Relaxed structures from a DFT study of the CsCl-type NiAl(110) / 3.4 N atoms per nm² / CsCl-type NiAl(110) junction

They can include metastable forms and reference structures, such as a clean host or a free molecule. Learned potentials proposed many of the starting structures, and made any amorphous part.

The stack (49 Al, 2 N and 49 Ni atoms), relaxed in r2SCAN under constraints:
100
Lattice="7.0148 0 0 2.3382 8.267 0 0 0 32" pbc="T T F"
Ni 3.507 0 6.5
Al 5.846 0.827 6.5
Ni 1.169 1.653 6.5
Al 3.507 2.48 6.5
Ni 5.846 3.307 6.5
Al 1.169 4.133 6.5
Ni 3.507 4.96 6.5
Al 5.846 5.787 6.5
Ni 8.184 6.614 6.5
Al 3.507 7.44 6.5
Ni 0 0 8.525
Al 2.338 0.827 8.525
Ni 4.676 1.653 8.525
Al 7.015 2.48 8.525
Ni 2.338 3.307 8.525
Al 4.676 4.133 8.525
Ni 7.015 4.96 8.525
Al 2.338 5.787 8.525
Ni 4.676 6.614 8.525
Al 7.015 7.44 8.525
Ni 1.174 1.631 10.511
Ni 5.838 3.313 10.513
Ni 3.501 4.962 10.53
Al 3.517 7.432 10.548
Ni 3.519 0.011 10.575
Al 5.838 0.822 10.551
Al 3.495 2.479 10.572
Al 1.173 4.125 10.556
Al 5.849 5.791 10.55
Ni 8.187 6.612 10.55
Al 7.039 2.434 12.474
Al 4.621 4.144 12.525
Al 2.343 0.815 12.58
Ni 4.658 1.64 12.63
Ni 7.011 4.943 12.588
Al 2.314 5.785 12.565
Ni 4.684 6.594 12.598
Al 7.028 7.419 12.584
Ni 2.351 8.242 12.575
Ni 2.295 3.307 12.68
Ni 5.791 3.164 14.286
Ni 1.151 1.624 14.523
Al 5.863 0.812 14.644
Ni 3.464 5.048 14.557
Al 5.853 5.736 14.648
Ni 8.199 6.609 14.627
Al 3.532 7.468 14.61
Ni 5.86 8.191 14.588
Al 3.485 2.485 14.716
Al 8.144 4.107 14.723
N 6.371 4.05 15.783
Ni 0.117 0.114 16.632
N 3.627 2.546 16.613
Al 2.358 1.118 16.66
Ni 7.12 2.601 16.676
Al 4.649 4.121 16.654
Al 2.478 5.91 16.662
Ni 4.764 6.787 16.663
Al 7.075 7.662 16.664
Ni 7.207 5.28 16.864
Al 3.607 2.596 18.535
Al 5.938 1.029 18.567
Ni 8.279 6.771 18.645
Ni 3.562 0.108 18.739
Al 1.31 4.213 18.652
Ni 3.67 5.113 18.716
Al 5.934 5.945 18.743
Al 3.591 7.579 18.683
Ni 1.226 1.747 18.771
Ni 5.98 3.496 18.79
Ni 4.751 1.772 20.633
Ni 0.054 0.12 20.669
Al 2.414 0.948 20.717
Al 7.104 2.596 20.735
Ni 2.452 3.42 20.656
Al 4.772 4.254 20.722
Ni 7.126 5.07 20.723
Al 2.425 5.91 20.693
Ni 4.758 6.743 20.719
Al 7.108 7.563 20.704
Ni 3.593 0.113 22.719
Al 5.931 0.94 22.719
Ni 1.254 1.767 22.719
Al 3.593 2.593 22.719
Ni 5.931 3.42 22.719
Al 1.254 4.247 22.719
Ni 3.593 5.073 22.719
Al 5.931 5.9 22.719
Ni 8.269 6.727 22.719
Al 3.593 7.553 22.719
Ni 0.085 0.113 24.744
Al 2.424 0.94 24.744
Ni 4.762 1.767 24.744
Al 7.1 2.593 24.744
Ni 2.424 3.42 24.744
Al 4.762 4.247 24.744
Ni 7.1 5.073 24.744
Al 2.424 5.9 24.744
Ni 4.762 6.727 24.744
Al 7.1 7.553 24.744

The stack (49 Al, 2 N and 49 Ni atoms), relaxed in r2SCAN under constraints:
100
Lattice="7.0148 0 0 2.3382 8.267 0 0 0 32" pbc="T T F"
Ni 3.507 0 6.5
Al 5.846 0.827 6.5
Ni 1.169 1.653 6.5
Al 3.507 2.48 6.5
Ni 5.846 3.307 6.5
Al 1.169 4.133 6.5
Ni 3.507 4.96 6.5
Al 5.846 5.787 6.5
Ni 8.184 6.614 6.5
Al 3.507 7.44 6.5
Ni 0 0 8.525
Al 2.338 0.827 8.525
Ni 4.676 1.653 8.525
Al 7.015 2.48 8.525
Ni 2.338 3.307 8.525
Al 4.676 4.133 8.525
Ni 7.015 4.96 8.525
Al 2.338 5.787 8.525
Ni 4.676 6.614 8.525
Al 7.015 7.44 8.525
Ni 3.541 0.01 10.512
Al 5.863 0.836 10.533
Ni 1.166 1.655 10.542
Al 3.516 2.486 10.543
Al 1.176 4.132 10.55
Al 5.824 5.799 10.544
Ni 8.187 6.614 10.548
Ni 5.858 3.326 10.552
Ni 3.487 4.937 10.568
Al 3.516 7.422 10.552
Ni 7.016 0.011 12.537
Al 2.409 0.777 12.479
Ni 6.99 5.024 12.507
Ni 4.737 1.647 12.55
Al 7.008 2.586 12.613
Ni 2.381 3.292 12.59
Al 4.691 4.127 12.597
Al 2.298 5.77 12.609
Ni 4.656 6.593 12.64
Al 7.009 7.443 12.576
Ni 1.411 1.742 14.285
Ni 3.494 0.024 14.646
Al 5.824 0.786 14.577
Al 3.614 2.542 14.62
Ni 8.085 4.147 14.58
Ni 3.477 4.988 14.594
Al 5.862 5.646 14.611
Ni 8.122 6.605 14.602
Al 3.452 7.476 14.629
N 0.363 1.017 15.665
Al 7.201 2.719 16.448
Al 2.175 0.806 16.628
Al 4.62 4.027 16.601
Al 2.205 5.479 16.571
Ni 4.546 6.499 16.642
Ni 4.647 1.532 16.67
Ni 6.857 5.003 16.701
Al 6.835 7.369 16.664
Ni 9.149 7.893 16.836
N 1.726 2.425 17.559
Al 3.339 2.378 18.61
Ni 5.701 3.131 18.588
Ni 8.099 6.388 18.637
Al 5.648 0.643 18.729
Al 8.113 3.932 18.652
Ni 3.444 4.849 18.745
Al 5.736 5.646 18.701
Al 3.397 7.238 18.738
Ni 5.677 8.138 18.693
Ni 0.9 1.344 18.907
Ni 4.495 1.506 20.715
Ni 2.233 3.168 20.746
Al 4.576 3.97 20.713
Ni 6.929 4.792 20.687
Al 2.226 5.635 20.733
Ni 4.579 6.429 20.737
Al 6.899 7.273 20.712
Ni 9.216 8.127 20.732
Al 2.216 0.654 20.765
Al 6.849 2.347 20.753
Al 5.733 0.681 22.751
Ni 1.057 1.507 22.751
Al 3.395 2.334 22.751
Ni 5.733 3.161 22.751
Al 8.071 3.987 22.751
Ni 3.395 4.814 22.751
Al 5.733 5.641 22.751
Ni 8.071 6.468 22.751
Al 3.395 7.294 22.751
Ni 5.733 8.121 22.751
Al 2.226 0.681 24.776
Ni 4.564 1.507 24.776
Al 6.902 2.334 24.776
Ni 2.226 3.161 24.776
Al 4.564 3.987 24.776
Ni 6.902 4.814 24.776
Al 2.226 5.641 24.776
Ni 4.564 6.468 24.776
Al 6.902 7.294 24.776
Ni 9.241 8.121 24.776

The stack (49 Al, 2 N and 49 Ni atoms), relaxed in r2SCAN under constraints:
100
Lattice="7.0148 0 0 2.3382 8.267 0 0 0 32" pbc="T T F"
Ni 3.507 0 6.5
Al 5.846 0.827 6.5
Ni 1.169 1.653 6.5
Al 3.507 2.48 6.5
Ni 5.846 3.307 6.5
Al 1.169 4.133 6.5
Ni 3.507 4.96 6.5
Al 5.846 5.787 6.5
Ni 8.184 6.614 6.5
Al 3.507 7.44 6.5
Ni 0 0 8.525
Al 2.338 0.827 8.525
Ni 4.676 1.653 8.525
Al 7.015 2.48 8.525
Ni 2.338 3.307 8.525
Al 4.676 4.133 8.525
Ni 7.015 4.96 8.525
Al 2.338 5.787 8.525
Ni 4.676 6.614 8.525
Al 7.015 7.44 8.525
Ni 1.184 1.667 10.549
Al 5.846 5.772 10.533
Ni 8.174 6.608 10.521
Al 3.481 7.445 10.52
Ni 5.814 8.259 10.521
Al 5.844 0.83 10.559
Al 3.531 2.469 10.555
Ni 5.864 3.302 10.588
Al 8.179 4.126 10.555
Ni 3.507 4.948 10.553
Al 2.334 5.742 12.55
Ni 4.652 6.653 12.476
Al 6.969 7.486 12.513
Ni 2.338 8.193 12.54
Al 2.326 0.83 12.589
Ni 4.705 1.656 12.618
Al 7.035 2.409 12.622
Ni 2.361 3.277 12.558
Al 4.664 4.121 12.596
Ni 6.967 4.943 12.602
Ni 7.956 6.522 14.374
Ni 3.498 0.059 14.58
Al 3.593 2.546 14.621
Ni 5.939 3.225 14.608
Al 1.234 4.132 14.588
Al 5.728 5.755 14.555
Al 3.506 7.444 14.614
Ni 1.294 1.711 14.659
N 4.123 5.848 15.55
N 8.954 7.402 15.683
Al 7.309 7.755 16.533
Al 4.765 4.339 16.589
Ni 7.171 5.098 16.625
Al 2.539 5.874 16.626
Al 2.561 1.032 16.672
Ni 4.789 1.95 16.684
Al 7.116 2.692 16.656
Ni 2.407 3.439 16.707
Ni 5.096 6.929 16.826
Ni 0.298 0.387 16.876
Ni 3.781 0.176 18.644
Al 6.015 1.076 18.734
Ni 1.327 1.882 18.7
Al 3.663 2.691 18.708
Ni 5.968 3.563 18.685
Al 1.327 4.354 18.705
Ni 3.682 5.178 18.721
Al 6.087 5.982 18.739
Ni 8.425 6.826 18.726
Al 3.75 7.65 18.755
Ni 0.199 0.213 20.742
Al 2.531 1.018 20.722
Ni 4.838 1.846 20.729
Al 7.172 2.685 20.734
Ni 2.489 3.485 20.724
Al 4.841 4.325 20.742
Al 2.521 5.984 20.747
Al 7.209 7.641 20.736
Ni 7.193 5.154 20.762
Ni 4.867 6.802 20.773
Ni 3.681 0.189 22.761
Al 6.019 1.016 22.761
Ni 1.343 1.843 22.761
Al 3.681 2.669 22.761
Ni 6.019 3.496 22.761
Al 1.343 4.323 22.761
Ni 3.681 5.149 22.761
Al 6.019 5.976 22.761
Ni 8.357 6.803 22.761
Al 3.681 7.63 22.761
Ni 0.174 0.189 24.785
Al 2.512 1.016 24.785
Ni 4.85 1.843 24.785
Al 7.188 2.669 24.785
Ni 2.512 3.496 24.785
Al 4.85 4.323 24.785
Ni 7.188 5.149 24.785
Al 2.512 5.976 24.785
Ni 4.85 6.803 24.785
Al 7.188 7.63 24.785

The stack (48 Al, 2 N and 48 Ni atoms), relaxed in r2SCAN under constraints:
98
Lattice="7.0148 0 0 2.3382 8.267 0 0 0 32" pbc="T T F"
Ni 3.507 0 6.5
Al 5.846 0.827 6.5
Ni 1.169 1.653 6.5
Al 3.507 2.48 6.5
Ni 5.846 3.307 6.5
Al 1.169 4.133 6.5
Ni 3.507 4.96 6.5
Al 5.846 5.787 6.5
Ni 8.184 6.614 6.5
Al 3.507 7.44 6.5
Ni 0 0 8.525
Al 2.338 0.827 8.525
Ni 4.676 1.653 8.525
Al 7.015 2.48 8.525
Ni 2.338 3.307 8.525
Al 4.676 4.133 8.525
Ni 7.015 4.96 8.525
Al 2.338 5.787 8.525
Ni 4.676 6.614 8.525
Al 7.015 7.44 8.525
Al 5.844 0.82 10.531
Ni 1.16 1.669 10.515
Al 3.492 2.49 10.544
Al 1.172 4.126 10.548
Ni 8.2 6.599 10.535
Al 3.497 7.435 10.508
Ni 5.843 8.257 10.524
Ni 5.819 3.315 10.601
Ni 3.512 4.951 10.618
Al 5.857 5.775 10.553
Al 2.311 0.829 12.499
Ni 4.622 1.602 12.508
Al 7.001 2.461 12.539
Ni 7.064 4.949 12.549
Ni 4.666 6.685 12.498
Al 7.014 7.413 12.539
Ni 2.331 8.2 12.531
Ni 2.319 3.281 12.613
Al 2.346 5.746 12.639
Al 4.684 4.169 12.67
Ni 1.235 1.646 14.447
Ni 3.465 0.091 14.511
Al 5.897 0.856 14.501
Al 5.758 5.856 14.527
Al 3.738 2.578 14.58
N 4.8 4.195 14.612
Ni 8.082 6.553 14.552
Al 3.419 7.412 14.625
Ni 6.483 3.293 14.751
Al 1.613 4.092 15.443
N 3.101 3.069 16.329
Al 4.37 4.587 16.437
Ni 7.126 0.472 16.527
Al 2.392 1.269 16.526
Al 7.118 7.79 16.534
Ni 6.926 5.359 16.579
Ni 2.352 6.202 16.598
Ni 4.775 7.045 16.58
Al 3.49 2.928 18.334
Al 5.836 1.331 18.396
Al 8.228 4.611 18.426
Ni 3.492 0.432 18.543
Ni 5.845 3.794 18.498
Al 3.493 7.859 18.505
Ni 1.14 2.055 18.609
Ni 3.588 5.435 18.609
Al 5.885 6.228 18.564
Ni 8.195 7.109 18.578
Ni 4.665 2.111 20.441
Ni 2.349 3.737 20.436
Ni 7.002 0.452 20.536
Al 2.336 1.272 20.534
Al 7.005 2.939 20.516
Al 4.7 4.567 20.534
Ni 7.051 5.403 20.541
Al 2.348 6.23 20.541
Ni 4.682 7.063 20.538
Al 7.024 7.902 20.54
Ni 3.512 0.447 22.537
Al 5.85 1.273 22.537
Ni 1.174 2.1 22.537
Al 3.512 2.927 22.537
Ni 5.85 3.753 22.537
Al 8.189 4.58 22.537
Ni 3.512 5.407 22.537
Al 5.85 6.234 22.537
Ni 8.189 7.06 22.537
Al 3.512 7.887 22.537
Ni 7.019 0.447 24.562
Al 2.343 1.273 24.562
Ni 4.681 2.1 24.562
Al 7.019 2.927 24.562
Ni 2.343 3.753 24.562
Al 4.681 4.58 24.562
Ni 7.019 5.407 24.562
Al 2.343 6.234 24.562
Ni 4.681 7.06 24.562
Al 7.019 7.887 24.562

One of the parted halves (25 Al, 1 N and 25 Ni atoms), relaxed in r2SCAN with the first 20 atoms held:
51
Lattice="7.0148 0 0 2.3382 8.267 0 0 0 32" pbc="T T F"
Ni 3.698 0.254 22.861
Al 6.037 1.081 22.861
Ni 1.36 1.907 22.861
Al 3.698 2.734 22.861
Ni 6.037 3.561 22.861
Al 1.36 4.388 22.861
Ni 3.698 5.214 22.861
Al 6.037 6.041 22.861
Ni 8.375 6.868 22.861
Al 3.698 7.694 22.861
Ni 0.191 0.254 24.886
Al 2.529 1.081 24.886
Ni 4.867 1.907 24.886
Al 7.206 2.734 24.886
Ni 2.529 3.561 24.886
Al 4.867 4.388 24.886
Ni 7.206 5.214 24.886
Al 2.529 6.041 24.886
Ni 4.867 6.868 24.886
Al 7.206 7.694 24.886
N 3.698 2.734 16.395
Al 2.587 1.13 16.705
Al 7.206 2.734 16.735
Al 4.81 4.338 16.705
Al 2.501 6.138 16.706
Al 7.234 7.597 16.706
Ni 5.129 1.676 16.83
Ni 2.269 3.793 16.83
Ni 0.259 0.282 16.898
Ni 7.138 5.186 16.898
Ni 4.867 6.868 16.883
Al 3.698 2.734 18.719
Ni 3.703 0.252 18.808
Ni 1.389 1.907 18.837
Ni 6.008 3.561 18.837
Ni 3.694 5.216 18.807
Al 6.023 6.043 18.836
Al 3.712 7.692 18.836
Al 6.078 1.057 18.865
Al 1.318 4.411 18.865
Ni 8.375 6.868 18.856
Al 2.539 1.077 20.834
Ni 4.861 1.926 20.812
Al 7.206 2.734 20.845
Ni 2.535 3.542 20.812
Al 4.857 4.391 20.834
Al 2.53 6.032 20.848
Al 7.205 7.703 20.848
Ni 0.204 0.244 20.864
Ni 7.192 5.224 20.864
Ni 4.867 6.868 20.859

One of the parted halves (25 Al, 1 N and 25 Ni atoms), relaxed in r2SCAN with the first 20 atoms held:
51
Lattice="7.0148 0 0 2.3382 8.267 0 0 0 32" pbc="T T F"
Ni 3.507 0 6.5
Al 5.846 0.827 6.5
Ni 1.169 1.653 6.5
Al 3.507 2.48 6.5
Ni 5.846 3.307 6.5
Al 1.169 4.133 6.5
Ni 3.507 4.96 6.5
Al 5.846 5.787 6.5
Ni 8.184 6.614 6.5
Al 3.507 7.44 6.5
Ni 0 0 8.525
Al 2.338 0.827 8.525
Ni 4.676 1.653 8.525
Al 7.015 2.48 8.525
Ni 2.338 3.307 8.525
Al 4.676 4.133 8.525
Ni 7.015 4.96 8.525
Al 2.338 5.787 8.525
Ni 4.676 6.614 8.525
Al 7.015 7.44 8.525
Al 3.507 2.48 10.541
Ni 3.494 4.97 10.522
Al 5.846 5.778 10.538
Ni 8.184 6.613 10.526
Al 3.506 7.449 10.538
Ni 5.859 8.257 10.522
Al 5.856 0.823 10.552
Ni 1.163 1.672 10.573
Ni 5.851 3.289 10.573
Al 8.173 4.137 10.552
Al 2.38 0.803 12.52
Ni 4.706 1.653 12.549
Ni 2.309 3.307 12.549
Al 4.634 4.157 12.52
Al 2.324 5.789 12.549
Ni 4.676 6.613 12.529
Al 7.028 7.438 12.549
Ni 7.01 4.962 12.578
Ni 2.343 8.265 12.578
Al 7.015 2.48 12.665
Ni 3.575 0.027 14.488
Ni 3.439 4.932 14.488
Ni 8.184 6.613 14.503
Ni 1.43 1.421 14.554
Al 3.507 2.48 14.649
Ni 5.585 3.538 14.554
Al 5.904 0.876 14.68
Al 8.126 4.083 14.68
Al 5.816 5.883 14.679
Al 3.536 7.343 14.68
N 7.015 2.479 14.99

One of the parted halves (25 Al, 1 N and 25 Ni atoms), relaxed in r2SCAN with the first 20 atoms held:
51
Lattice="7.0148 0 0 2.3382 8.267 0 0 0 32" pbc="T T F"
Ni 3.698 0.254 22.861
Al 6.037 1.081 22.861
Ni 1.36 1.907 22.861
Al 3.698 2.734 22.861
Ni 6.037 3.561 22.861
Al 1.36 4.388 22.861
Ni 3.698 5.214 22.861
Al 6.037 6.041 22.861
Ni 8.375 6.868 22.861
Al 3.698 7.694 22.861
Ni 0.191 0.254 24.886
Al 2.529 1.081 24.886
Ni 4.867 1.907 24.886
Al 7.206 2.734 24.886
Ni 2.529 3.561 24.886
Al 4.867 4.388 24.886
Ni 7.206 5.214 24.886
Al 2.529 6.041 24.886
Ni 4.867 6.868 24.886
Al 7.206 7.694 24.886
N 6.036 1.08 16.39
Al 2.529 1.08 16.735
Al 7.147 2.684 16.704
Al 4.838 4.484 16.706
Al 2.558 5.944 16.706
Al 7.264 7.744 16.704
Ni 0.451 0.022 16.829
Ni 4.607 2.138 16.828
Ni 2.461 3.532 16.897
Ni 7.205 5.214 16.883
Ni 4.935 6.895 16.898
Al 6.036 1.08 18.72
Ni 3.727 0.253 18.836
Ni 1.33 1.908 18.836
Ni 6.032 3.562 18.807
Al 1.346 4.389 18.836
Al 6.05 6.039 18.836
Ni 8.379 6.866 18.807
Al 3.656 2.757 18.864
Ni 3.698 5.214 18.856
Al 3.74 7.67 18.865
Ni 0.185 0.272 20.812
Al 2.529 1.08 20.844
Ni 4.873 1.889 20.812
Al 7.195 2.737 20.833
Al 4.868 4.378 20.847
Al 2.528 6.05 20.847
Al 7.216 7.691 20.833
Ni 2.516 3.57 20.863
Ni 7.206 5.214 20.859
Ni 4.881 6.858 20.864

One of the parted halves (25 Al, 2 N and 25 Ni atoms), relaxed in r2SCAN with the first 20 atoms held:
52
Lattice="7.0148 0 0 2.3382 8.267 0 0 0 32" pbc="T T F"
Ni 3.507 0 6.5
Al 5.846 0.827 6.5
Ni 1.169 1.653 6.5
Al 3.507 2.48 6.5
Ni 5.846 3.307 6.5
Al 1.169 4.133 6.5
Ni 3.507 4.96 6.5
Al 5.846 5.787 6.5
Ni 8.184 6.614 6.5
Al 3.507 7.44 6.5
Ni 0 0 8.525
Al 2.338 0.827 8.525
Ni 4.676 1.653 8.525
Al 7.015 2.48 8.525
Ni 2.338 3.307 8.525
Al 4.676 4.133 8.525
Ni 7.015 4.96 8.525
Al 2.338 5.787 8.525
Ni 4.676 6.614 8.525
Al 7.015 7.44 8.525
Ni 3.508 0 10.509
Al 5.86 0.815 10.55
Al 3.513 2.485 10.542
Ni 5.867 3.285 10.536
Ni 3.486 4.983 10.536
Al 5.84 5.782 10.542
Al 3.494 7.453 10.55
Ni 1.17 1.67 10.551
Al 1.169 4.134 10.56
Ni 8.183 6.598 10.552
Al 2.368 0.815 12.513
Ni 4.73 1.644 12.542
Al 4.677 4.134 12.474
Ni 4.623 6.624 12.541
Al 6.985 7.453 12.513
Ni 0.001 0.001 12.632
Al 7.049 2.482 12.621
Ni 2.327 3.315 12.588
Ni 7.026 4.954 12.588
Al 2.305 5.786 12.621
Ni 3.507 0 14.485
Ni 5.696 3.496 14.501
Ni 3.656 4.771 14.501
Ni 1.423 1.374 14.582
Al 3.564 2.398 14.629
Al 5.789 5.869 14.629
Ni 7.93 6.893 14.583
Al 5.92 1.008 14.712
Al 1.169 4.134 14.674
Al 3.433 7.259 14.711
N 7.134 2.548 15.133
N 2.219 5.719 15.134

One of the parted halves (25 Al and 25 Ni atoms), relaxed in r2SCAN with the first 20 atoms held:
50
Lattice="7.0148 0 0 2.3382 8.267 0 0 0 32" pbc="T T F"
Ni 3.698 0.254 22.861
Al 6.037 1.081 22.861
Ni 1.36 1.907 22.861
Al 3.698 2.734 22.861
Ni 6.037 3.561 22.861
Al 1.36 4.388 22.861
Ni 3.698 5.214 22.861
Al 6.037 6.041 22.861
Ni 8.375 6.868 22.861
Al 3.698 7.694 22.861
Ni 0.191 0.254 24.886
Al 2.529 1.081 24.886
Ni 4.867 1.907 24.886
Al 7.206 2.734 24.886
Ni 2.529 3.561 24.886
Al 4.867 4.388 24.886
Ni 7.206 5.214 24.886
Al 2.529 6.041 24.886
Ni 4.867 6.868 24.886
Al 7.206 7.694 24.886
Al 2.529 1.081 16.728
Al 7.206 2.735 16.728
Al 4.868 4.388 16.728
Al 2.529 6.041 16.728
Al 7.206 7.695 16.728
Ni 0.191 0.254 16.9
Ni 4.867 1.908 16.9
Ni 2.529 3.561 16.9
Ni 7.206 5.215 16.9
Ni 4.868 6.868 16.9
Ni 3.698 0.254 18.843
Al 6.037 1.081 18.813
Ni 1.36 1.908 18.843
Al 3.698 2.735 18.813
Ni 6.037 3.561 18.843
Al 1.36 4.388 18.813
Ni 3.698 5.215 18.843
Al 6.037 6.041 18.813
Ni 8.375 6.868 18.843
Al 3.698 7.695 18.812
Ni 0.191 0.254 20.837
Al 2.529 1.081 20.847
Ni 4.867 1.908 20.836
Al 7.206 2.734 20.846
Ni 2.529 3.561 20.837
Al 4.867 4.388 20.847
Ni 7.206 5.215 20.836
Al 2.529 6.041 20.846
Ni 4.868 6.868 20.836
Al 7.206 7.695 20.846

One of the parted halves (25 Al, 2 N and 25 Ni atoms), relaxed in r2SCAN with the first 20 atoms held:
52
Lattice="7.0148 0 0 2.3382 8.267 0 0 0 32" pbc="T T F"
Ni 3.698 0.254 22.861
Al 6.037 1.081 22.861
Ni 1.36 1.907 22.861
Al 3.698 2.734 22.861
Ni 6.037 3.561 22.861
Al 1.36 4.388 22.861
Ni 3.698 5.214 22.861
Al 6.037 6.041 22.861
Ni 8.375 6.868 22.861
Al 3.698 7.694 22.861
Ni 0.191 0.254 24.886
Al 2.529 1.081 24.886
Ni 4.867 1.907 24.886
Al 7.206 2.734 24.886
Ni 2.529 3.561 24.886
Al 4.867 4.388 24.886
Ni 7.206 5.214 24.886
Al 2.529 6.041 24.886
Ni 4.867 6.868 24.886
Al 7.206 7.694 24.886
N 1.479 4.455 16.253
N 3.578 7.626 16.252
Al 2.455 0.899 16.673
Al 7.28 2.916 16.674
Al 2.528 6.04 16.712
Ni 6.951 0.533 16.803
Ni 2.783 3.282 16.804
Al 4.924 4.305 16.756
Al 7.148 7.777 16.757
Ni 4.867 1.907 16.901
Ni 7.056 5.404 16.886
Ni 5.016 6.678 16.885
Ni 3.645 0.264 18.844
Ni 1.36 1.907 18.754
Ni 6.09 3.55 18.844
Al 1.394 4.389 18.764
Ni 3.687 5.221 18.798
Ni 8.385 6.861 18.798
Al 3.664 7.693 18.764
Al 6.007 1.093 18.873
Al 3.728 2.722 18.873
Al 6.036 6.041 18.912
Ni 0.19 0.238 20.834
Al 2.515 1.093 20.836
Al 7.22 2.721 20.836
Ni 2.53 3.577 20.834
Al 4.873 4.393 20.844
Ni 7.227 5.192 20.85
Al 2.529 6.041 20.825
Ni 4.846 6.89 20.85
Al 7.2 7.689 20.844
Ni 4.867 1.907 20.877
